Relaxed structures from a DFT study of Cu(Me-amd) adsorbed on Al-terminated θ-CuAl2(001)

They can include metastable forms and reference structures, such as a clean host or a free molecule. Learned potentials proposed many of the starting structures, and made any amorphous part.

A slab (Al64C4Cu25H9N2), relaxed in rev-vdW-DF2 with the first 48 atoms held:
104
Lattice="12.0884 0 0 0 12.0884 0 0 0 25" pbc="T T F"
Al 3.979 0.957 6
Al 10.023 0.957 6
Al 0.957 2.065 6
Al 7.001 2.065 6
Al 5.088 3.979 6
Al 11.132 3.979 6
Al 2.065 5.088 6
Al 8.11 5.088 6
Al 3.979 7.001 6
Al 10.023 7.001 6
Al 0.957 8.11 6
Al 7.001 8.11 6
Al 5.088 10.023 6
Al 11.132 10.023 6
Al 2.065 11.132 6
Al 8.11 11.132 6
Cu 0 0 7.218
Cu 6.044 0 7.218
Cu 3.022 3.022 7.218
Cu 9.066 3.022 7.218
Cu 0 6.044 7.218
Cu 6.044 6.044 7.218
Cu 3.022 9.066 7.218
Cu 9.066 9.066 7.218
Al 2.065 0.957 8.435
Al 8.11 0.957 8.435
Al 5.088 2.065 8.435
Al 11.132 2.065 8.435
Al 0.957 3.979 8.435
Al 7.001 3.979 8.435
Al 3.979 5.088 8.435
Al 10.023 5.088 8.435
Al 2.065 7.001 8.435
Al 8.11 7.001 8.435
Al 5.088 8.11 8.435
Al 11.132 8.11 8.435
Al 0.957 10.023 8.435
Al 7.001 10.023 8.435
Al 3.979 11.132 8.435
Al 10.023 11.132 8.435
Cu 0 0 9.653
Cu 6.044 0 9.653
Cu 3.022 3.022 9.653
Cu 9.066 3.022 9.653
Cu 0 6.044 9.653
Cu 6.044 6.044 9.653
Cu 3.022 9.066 9.653
Cu 9.066 9.066 9.653
Al 9.955 0.95 10.745
Al 2.056 11.153 10.713
Al 3.982 0.978 10.786
Al 0.916 2.101 10.761
Al 5.112 3.928 10.762
Al 11.108 3.996 10.829
Al 2.091 5.114 10.804
Al 8.123 5.084 10.831
Al 3.981 7.003 10.805
Al 10.024 6.993 10.837
Al 0.982 8.135 10.823
Al 6.987 8.143 10.774
Al 11.156 10.027 10.849
Al 8.077 11.138 10.755
Al 6.983 2.014 10.851
Al 5.063 10.053 10.933
Cu 11.948 0.01 12.111
Cu 3.052 3.012 12.139
Cu 6.073 6.008 12.099
Cu 0.01 6.06 12.143
Cu 9.142 9.078 12.125
Cu 8.994 2.981 12.171
Cu 3.101 9.072 12.178
Cu 5.954 12.045 12.185
Cu 3.414 11.579 12.737
Al 6.782 3.829 12.996
Al 9.712 11.405 13.002
Al 11.119 2.136 13.057
Al 0.941 3.971 13.086
Al 4.009 5.073 13.119
Al 9.957 5.133 13.112
Al 2.14 6.955 13.115
Al 8.129 7.02 13.11
Al 5.21 8.021 13.098
Al 11.325 8.253 13.086
Al 1.731 1.18 13.223
Al 7.177 10.044 13.164
Al 1.089 10.158 13.163
Al 4.911 1.861 13.415
Al 7.724 1.132 13.488
Al 4.78 10.39 14.286
N 5.047 1.694 15.341
N 7.363 1.337 15.385
H 3.072 2.378 15.448
H 9.449 1.43 15.557
C 6.181 1.448 16.013
C 3.818 1.912 16.11
C 8.578 1.272 16.209
H 3.387 0.965 16.48
H 8.708 0.286 16.689
H 8.596 2.057 16.981
H 3.972 2.597 16.958
C 6.128 1.313 17.515
H 5.181 0.865 17.834
H 6.943 0.685 17.887
H 6.213 2.299 18.002

A slab (Al64C4Cu25H9N2), relaxed in rev-vdW-DF2 with the first 48 atoms held:
104
Lattice="12.0884 0 0 0 12.0884 0 0 0 25" pbc="T T F"
Al 3.979 0.957 6
Al 10.023 0.957 6
Al 0.957 2.065 6
Al 7.001 2.065 6
Al 5.088 3.979 6
Al 11.132 3.979 6
Al 2.065 5.088 6
Al 8.11 5.088 6
Al 3.979 7.001 6
Al 10.023 7.001 6
Al 0.957 8.11 6
Al 7.001 8.11 6
Al 5.088 10.023 6
Al 11.132 10.023 6
Al 2.065 11.132 6
Al 8.11 11.132 6
Cu 0 0 7.218
Cu 6.044 0 7.218
Cu 3.022 3.022 7.218
Cu 9.066 3.022 7.218
Cu 0 6.044 7.218
Cu 6.044 6.044 7.218
Cu 3.022 9.066 7.218
Cu 9.066 9.066 7.218
Al 2.065 0.957 8.435
Al 8.11 0.957 8.435
Al 5.088 2.065 8.435
Al 11.132 2.065 8.435
Al 0.957 3.979 8.435
Al 7.001 3.979 8.435
Al 3.979 5.088 8.435
Al 10.023 5.088 8.435
Al 2.065 7.001 8.435
Al 8.11 7.001 8.435
Al 5.088 8.11 8.435
Al 11.132 8.11 8.435
Al 0.957 10.023 8.435
Al 7.001 10.023 8.435
Al 3.979 11.132 8.435
Al 10.023 11.132 8.435
Cu 0 0 9.653
Cu 6.044 0 9.653
Cu 3.022 3.022 9.653
Cu 9.066 3.022 9.653
Cu 0 6.044 9.653
Cu 6.044 6.044 9.653
Cu 3.022 9.066 9.653
Cu 9.066 9.066 9.653
Al 3.977 0.943 10.823
Al 10.004 0.925 10.806
Al 0.944 2.065 10.823
Al 6.989 2.088 10.806
Al 5.099 3.99 10.813
Al 11.146 3.958 10.814
Al 2.08 5.104 10.814
Al 8.112 5.116 10.811
Al 10.025 6.99 10.813
Al 0.945 8.108 10.817
Al 6.992 8.119 10.775
Al 5.119 10.02 10.768
Al 11.15 10.015 10.813
Al 2.085 11.14 10.806
Al 3.981 7.001 10.856
Al 8.078 11.128 10.861
Cu 9.039 9.091 12.038
Cu 3.015 3.018 12.124
Cu 9.069 3.046 12.109
Cu 12.079 6.029 12.122
Cu 6.039 6.103 12.145
Cu 3.057 9.044 12.12
Cu 0.005 12.064 12.129
Cu 6.07 -0.001 12.159
Al 5.334 8.376 13.035
Al 2.114 0.898 13.098
Al 8.188 0.966 13.068
Al 11.128 2.05 13.122
Al 5.154 2.164 13.056
Al 0.895 3.913 13.088
Al 7.005 4.02 13.124
Al 3.937 5.124 13.107
Al 9.961 5.148 13.08
Al 2.073 6.97 13.124
Al 0.951 9.966 13.084
Al 3.967 11.128 13.079
Al 8.094 7.034 13.19
Al 11.173 8.074 13.19
Al 10.031 11.147 13.164
Al 7.091 10.353 13.723
Cu 9.168 9.021 14.363
H 5.51 0.074 15.216
N 7.039 10.794 15.625
C 6.05 11.767 16.087
N 8.758 9.342 16.194
H 6.515 0.541 16.597
C 7.808 10.193 16.558
H 10.219 7.933 16.675
H 5.301 11.322 16.764
C 9.555 8.635 17.194
H 10.193 9.32 17.78
H 8.931 8.05 17.891
C 7.564 10.516 18.011
H 7.665 11.598 18.183
H 6.538 10.242 18.3
H 8.258 9.998 18.676

A slab (Al64C4Cu25H9N2), relaxed in rev-vdW-DF2 with the first 48 atoms held:
104
Lattice="12.0884 0 0 0 12.0884 0 0 0 25" pbc="T T F"
Al 3.979 0.957 6
Al 10.023 0.957 6
Al 0.957 2.065 6
Al 7.001 2.065 6
Al 5.088 3.979 6
Al 11.132 3.979 6
Al 2.065 5.088 6
Al 8.11 5.088 6
Al 3.979 7.001 6
Al 10.023 7.001 6
Al 0.957 8.11 6
Al 7.001 8.11 6
Al 5.088 10.023 6
Al 11.132 10.023 6
Al 2.065 11.132 6
Al 8.11 11.132 6
Cu 0 0 7.218
Cu 6.044 0 7.218
Cu 3.022 3.022 7.218
Cu 9.066 3.022 7.218
Cu 0 6.044 7.218
Cu 6.044 6.044 7.218
Cu 3.022 9.066 7.218
Cu 9.066 9.066 7.218
Al 2.065 0.957 8.435
Al 8.11 0.957 8.435
Al 5.088 2.065 8.435
Al 11.132 2.065 8.435
Al 0.957 3.979 8.435
Al 7.001 3.979 8.435
Al 3.979 5.088 8.435
Al 10.023 5.088 8.435
Al 2.065 7.001 8.435
Al 8.11 7.001 8.435
Al 5.088 8.11 8.435
Al 11.132 8.11 8.435
Al 0.957 10.023 8.435
Al 7.001 10.023 8.435
Al 3.979 11.132 8.435
Al 10.023 11.132 8.435
Cu 0 0 9.653
Cu 6.044 0 9.653
Cu 3.022 3.022 9.653
Cu 9.066 3.022 9.653
Cu 0 6.044 9.653
Cu 6.044 6.044 9.653
Cu 3.022 9.066 9.653
Cu 9.066 9.066 9.653
Al 10.012 0.94 10.807
Al 3.964 0.978 10.828
Al 0.946 2.087 10.773
Al 7 2.072 10.816
Al 5.104 3.968 10.807
Al 11.13 3.975 10.848
Al 8.162 5.109 10.767
Al 3.96 6.998 10.802
Al 10.053 7.01 10.821
Al 0.954 8.1 10.84
Al 5.112 10.01 10.822
Al 11.139 9.993 10.8
Al 8.118 11.126 10.827
Al 2.077 11.168 10.807
Al 2.061 5.088 10.859
Al 7.017 8.106 10.855
Cu 6.043 0.002 12.132
Cu 9.107 3.04 12.139
Cu 0.007 5.978 12.067
Cu 6.112 6.056 12.119
Cu 3.032 9.136 12.11
Cu -0.001 12.051 12.099
Cu 3.007 3.081 12.166
Cu 9.08 9.018 12.157
Al 11.262 2.086 13.009
Al 3.986 5.193 13.046
Al 8.163 0.918 13.093
Al 5.119 2.107 13.114
Al 6.993 3.942 13.052
Al 8.342 6.767 13.056
Al 5.088 8.119 13.127
Al 0.868 9.942 13.052
Al 6.951 9.969 13.109
Al 10.003 11.128 13.11
Al 3.875 11.28 13.075
Al 1.984 1.046 13.171
Al 2.174 7.133 13.213
Al 11.081 8.041 13.321
Al 0.995 3.988 13.364
Al 10.223 4.908 13.512
Cu 0.262 6.295 14.44
N 10.484 4.216 15.372
N 0.707 4.49 15.403
H 8.402 4.271 15.546
H 2.71 5.008 15.698
H 9.101 2.693 15.969
C 9.255 3.784 16.042
C 11.648 4.011 15.977
C 1.942 4.409 16.205
H 2.32 3.374 16.286
H 9.24 4.086 17.1
H 1.8 4.824 17.214
H 0.58 2.702 17.347
C 11.721 3.248 17.269
H 10.899 2.528 17.351
H 11.659 3.931 18.134

A slab (Al64C4Cu25H9N2), relaxed in rev-vdW-DF2 with the first 48 atoms held:
104
Lattice="12.0884 0 0 0 12.0884 0 0 0 25" pbc="T T F"
Al 3.979 0.957 6
Al 10.023 0.957 6
Al 0.957 2.065 6
Al 7.001 2.065 6
Al 5.088 3.979 6
Al 11.132 3.979 6
Al 2.065 5.088 6
Al 8.11 5.088 6
Al 3.979 7.001 6
Al 10.023 7.001 6
Al 0.957 8.11 6
Al 7.001 8.11 6
Al 5.088 10.023 6
Al 11.132 10.023 6
Al 2.065 11.132 6
Al 8.11 11.132 6
Cu 0 0 7.218
Cu 6.044 0 7.218
Cu 3.022 3.022 7.218
Cu 9.066 3.022 7.218
Cu 0 6.044 7.218
Cu 6.044 6.044 7.218
Cu 3.022 9.066 7.218
Cu 9.066 9.066 7.218
Al 2.065 0.957 8.435
Al 8.11 0.957 8.435
Al 5.088 2.065 8.435
Al 11.132 2.065 8.435
Al 0.957 3.979 8.435
Al 7.001 3.979 8.435
Al 3.979 5.088 8.435
Al 10.023 5.088 8.435
Al 2.065 7.001 8.435
Al 8.11 7.001 8.435
Al 5.088 8.11 8.435
Al 11.132 8.11 8.435
Al 0.957 10.023 8.435
Al 7.001 10.023 8.435
Al 3.979 11.132 8.435
Al 10.023 11.132 8.435
Cu 0 0 9.653
Cu 6.044 0 9.653
Cu 3.022 3.022 9.653
Cu 9.066 3.022 9.653
Cu 0 6.044 9.653
Cu 6.044 6.044 9.653
Cu 3.022 9.066 9.653
Cu 9.066 9.066 9.653
Al 3.999 0.954 10.731
Al 11.162 3.957 10.748
Al 2.08 11.127 10.715
Al 10.06 0.975 10.823
Al 6.979 2.085 10.806
Al 5.074 3.973 10.822
Al 8.127 5.114 10.809
Al 3.941 6.949 10.765
Al 10.022 6.988 10.815
Al 0.933 8.131 10.8
Al 6.979 8.135 10.808
Al 5.081 10.038 10.846
Al 11.139 10.038 10.825
Al 8.159 11.171 10.778
Al 2.042 5.027 10.862
Al 0.967 2.075 10.961
Cu 6.075 0.002 12.121
Cu 9.004 3.06 12.089
Cu 0.027 6.049 12.12
Cu 6.061 6.065 12.112
Cu 3.025 9.094 12.12
Cu 9.065 9.068 12.113
Cu 0.089 0.047 12.222
Cu 2.984 2.978 12.215
Al 2.727 0.29 12.987
Al 2.169 6.974 13.018
Al 8.173 0.938 13.09
Al 5.176 2.133 13.078
Al 11.04 2.297 13.064
Al 6.979 4.017 13.132
Al 4.013 5.083 13.142
Al 10.066 5.077 13.127
Al 8.198 6.931 13.082
Al 5.087 8.052 13.095
Al 11.084 8.085 13.142
Al 0.857 9.914 13.064
Al 7.061 9.999 13.085
Al 10.026 11.161 13.125
Al 1.033 4.306 13.535
Al 4.525 10.621 13.579
Cu 1.17 1.892 13.716
N 1.144 4.449 15.445
H 0.567 6.459 15.381
N 1.4 2.153 15.649
H 1.319 0.08 15.881
C 0.978 5.741 16.107
C 1.365 3.351 16.208
C 1.555 0.966 16.485
H 1.934 6.157 16.475
H 2.592 0.847 16.85
H 0.267 5.692 16.947
H 0.875 0.968 17.353
C 1.552 3.517 17.697
H 2.062 4.459 17.93
H 2.141 2.695 18.117
H 0.578 3.531 18.215

A slab (Al64C4Cu25H9N2), relaxed in rev-vdW-DF2 with the first 48 atoms held:
104
Lattice="12.0884 0 0 0 12.0884 0 0 0 25" pbc="T T F"
Al 3.979 0.957 6
Al 10.023 0.957 6
Al 0.957 2.065 6
Al 7.001 2.065 6
Al 5.088 3.979 6
Al 11.132 3.979 6
Al 2.065 5.088 6
Al 8.11 5.088 6
Al 3.979 7.001 6
Al 10.023 7.001 6
Al 0.957 8.11 6
Al 7.001 8.11 6
Al 5.088 10.023 6
Al 11.132 10.023 6
Al 2.065 11.132 6
Al 8.11 11.132 6
Cu 0 0 7.218
Cu 6.044 0 7.218
Cu 3.022 3.022 7.218
Cu 9.066 3.022 7.218
Cu 0 6.044 7.218
Cu 6.044 6.044 7.218
Cu 3.022 9.066 7.218
Cu 9.066 9.066 7.218
Al 2.065 0.957 8.435
Al 8.11 0.957 8.435
Al 5.088 2.065 8.435
Al 11.132 2.065 8.435
Al 0.957 3.979 8.435
Al 7.001 3.979 8.435
Al 3.979 5.088 8.435
Al 10.023 5.088 8.435
Al 2.065 7.001 8.435
Al 8.11 7.001 8.435
Al 5.088 8.11 8.435
Al 11.132 8.11 8.435
Al 0.957 10.023 8.435
Al 7.001 10.023 8.435
Al 3.979 11.132 8.435
Al 10.023 11.132 8.435
Cu 0 0 9.653
Cu 6.044 0 9.653
Cu 3.022 3.022 9.653
Cu 9.066 3.022 9.653
Cu 0 6.044 9.653
Cu 6.044 6.044 9.653
Cu 3.022 9.066 9.653
Cu 9.066 9.066 9.653
Al 3.96 0.936 10.795
Al 10.003 0.936 10.814
Al 0.94 2.094 10.796
Al 6.986 2.068 10.814
Al 5.093 3.974 10.822
Al 11.142 3.986 10.82
Al 2.085 5.135 10.77
Al 8.111 5.099 10.82
Al 3.983 7.013 10.81
Al 10.01 7.002 10.825
Al 0.947 8.125 10.833
Al 6.969 8.11 10.763
Al 5.068 10.01 10.787
Al 11.14 10.025 10.802
Al 2.05 11.119 10.87
Al 8.105 11.12 10.864
Cu -0.001 0.026 12.123
Cu 3.027 3.027 12.104
Cu 9.063 3.022 12.12
Cu 2.994 9.019 12.084
Cu 9.001 9.069 12.143
Cu 6.061 12.04 12.134
Cu 6.011 6.05 12.154
Cu 0.009 6.099 12.153
Al 3.824 5.171 12.992
Al 11.187 8.277 13.033
Al 6.677 9.704 13.019
Al 8.166 0.909 13.101
Al 2.06 0.995 13.099
Al 5.105 2.05 13.107
Al 11.171 2.136 13.094
Al 6.952 3.922 13.097
Al 0.95 3.988 13.082
Al 9.983 5.12 13.096
Al 8.111 6.963 13.105
Al 10.024 11.14 13.136
Al 3.973 11.25 13.157
Al 1.938 7.076 13.375
Al 0.957 10.201 13.368
Al 4.741 7.819 13.505
Cu 2.99 9.501 14.48
H 12.052 6.447 15.334
N 1.98 6.999 15.357
N 4.115 7.934 15.485
H 5.875 9.014 15.812
C 0.81 6.431 16.035
C 3.07 7.269 16.067
H 0.969 5.381 16.333
C 5.224 8.33 16.372
H 5.835 7.464 16.681
H 0.531 7.021 16.921
H 4.862 8.859 17.268
C 3.173 6.856 17.509
H 2.474 6.049 17.747
H 4.19 6.515 17.741
H 2.952 7.704 18.177
